Relaxed surfaces of MgCd3Te4 (P-43m)

Miller indices refer to the conventional cell with roughly a = 6.6 Å. A slab's termination, or an adsorbate's site, needn't be the most stable one. Unless it was free, the lattice is the bulk crystal's, which may come from another functional.

A (100) slab with H added as an adsorbate (6 Cd, 1 H, 2 Mg and 8 Te atoms), relaxed in RPBE with the first 11 atoms held:
17
Lattice="6.6841 0 0 0 6.6841 0 0 0 27.7482" pbc="T T F"
Cd 3.342 0 7.382
Te 5.253 1.856 7.575
Te 1.431 4.829 7.575
Mg 0 0 9.278
Cd 3.342 3.342 9.263
Te 1.674 1.628 10.933
Te 5.01 5.056 10.933
Cd 0 3.342 12.583
Cd 3.342 0 12.665
Te 5.056 1.674 14.315
Te 1.628 5.01 14.315
Mg 0.007 0.004 15.971
Cd 3.345 3.345 15.963
H 3.36 0.001 17.577
Te 1.946 1.375 17.643
Te 4.761 5.306 17.638
Cd 6.677 3.321 18.67

A (100) slab with H added as an adsorbate (6 Cd, 1 H, 2 Mg and 8 Te atoms), relaxed in RPBE with the first 11 atoms held:
17
Lattice="6.6841 0 0 0 6.6841 0 0 0 27.7482" pbc="T T F"
Cd 3.342 0 7.382
Te 5.253 1.856 7.575
Te 1.431 4.829 7.575
Mg 0 0 9.278
Cd 3.342 3.342 9.263
Te 1.674 1.628 10.933
Te 5.01 5.056 10.933
Cd 0 3.342 12.583
Cd 3.342 0 12.665
Te 5.056 1.674 14.315
Te 1.628 5.01 14.315
Cd 3.457 3.478 16.035
Mg 6.595 6.613 16.039
Cd 0.168 3.214 16.717
Te 2.281 1.009 17.55
Te 4.967 5.127 17.808
H 1.591 1.661 18.94

A (100) slab with H added as an adsorbate (6 Cd, 1 H, 2 Mg and 8 Te atoms), relaxed in RPBE with the first 11 atoms held:
17
Lattice="6.6841 0 0 0 6.6841 0 0 0 27.7482" pbc="T T F"
Cd 3.342 0 7.382
Te 5.253 1.856 7.575
Te 1.431 4.829 7.575
Mg 0 0 9.278
Cd 3.342 3.342 9.263
Te 1.674 1.628 10.933
Te 5.01 5.056 10.933
Cd 0 3.342 12.583
Cd 3.342 0 12.665
Te 5.056 1.674 14.315
Te 1.628 5.01 14.315
H 2.689 3.878 15.32
Mg 6.68 6.671 16.063
Cd 3.741 2.894 16.64
Te 1.902 1.102 17.98
Te 5.063 5.185 17.957
Cd 0.088 3.094 18.163

A (100) slab with H added as an adsorbate (6 Cd, 1 H, 2 Mg and 8 Te atoms), relaxed in RPBE with the first 11 atoms held:
17
Lattice="6.6841 0 0 0 6.6841 0 0 0 27.7482" pbc="T T F"
Cd 3.342 0 7.382
Te 5.253 1.856 7.575
Te 1.431 4.829 7.575
Mg 0 0 9.278
Cd 3.342 3.342 9.263
Te 1.674 1.628 10.933
Te 5.01 5.056 10.933
Cd 0 3.342 12.583
Cd 3.342 0 12.665
Te 5.056 1.674 14.315
Te 1.628 5.01 14.315
Cd 3.338 3.215 16.083
Mg 6.512 6.644 16.135
H 0.793 4.727 16.314
Te 1.689 1.445 17.735
Cd 0.013 3.612 17.755
Te 4.513 5.294 17.752

A (100) slab with H added as an adsorbate (6 Cd, 1 H, 2 Mg and 8 Te atoms, net moment 1 μB), relaxed in RPBE with the first 11 atoms held:
17
Lattice="6.6841 0 0 0 6.6841 0 0 0 27.7482" pbc="T T F"
Cd 3.342 0 7.382
Te 5.253 1.856 7.575
Te 1.431 4.829 7.575
Mg 0 0 9.278
Cd 3.342 3.342 9.263
Te 1.674 1.628 10.933
Te 5.01 5.056 10.933
Cd 0 3.342 12.583
Cd 3.342 0 12.665
Te 5.056 1.674 14.315
Te 1.628 5.01 14.315
Cd 3.322 3.228 16.073
Mg 6.489 6.672 16.179
H 0.788 4.89 16.374
Te 1.66 1.509 17.753
Cd 6.655 3.634 17.792
Te 4.487 5.289 17.786

A (100) slab with H added as an adsorbate (6 Cd, 1 H, 2 Mg and 8 Te atoms), relaxed in RPBE with the first 11 atoms held:
17
Lattice="6.6841 0 0 0 6.6841 0 0 0 27.7482" pbc="T T F"
Cd 3.342 0 7.382
Te 5.253 1.856 7.575
Te 1.431 4.829 7.575
Mg 0 0 9.278
Cd 3.342 3.342 9.263
Te 1.674 1.628 10.933
Te 5.01 5.056 10.933
Cd 0 3.342 12.583
Cd 3.342 0 12.665
Te 5.056 1.674 14.315
Te 1.628 5.01 14.315
Mg 6.677 0.003 15.935
Cd 3.22 3.363 16.074
H 3.992 2.602 17.619
Te 4.873 5.66 17.796
Te 1.405 1.485 17.882
Cd 5.944 3.157 17.93

A (100) slab (6 Cd, 2 Mg and 8 Te atoms), relaxed in RPBE with the first 11 atoms held:
16
Lattice="6.6841 0 0 0 6.6841 0 0 0 27.7482" pbc="T T F"
Cd 3.342 0 7.382
Te 5.253 1.856 7.575
Te 1.431 4.829 7.575
Mg 0 0 9.278
Cd 3.342 3.342 9.263
Te 1.674 1.628 10.933
Te 5.01 5.056 10.933
Cd 0 3.342 12.583
Cd 3.342 0 12.665
Te 5.056 1.674 14.315
Te 1.628 5.01 14.315
Mg 0 0.001 15.971
Cd 3.342 3.341 15.983
Te 1.862 1.423 17.673
Te 4.833 5.246 17.672
Cd 0.003 3.332 17.874
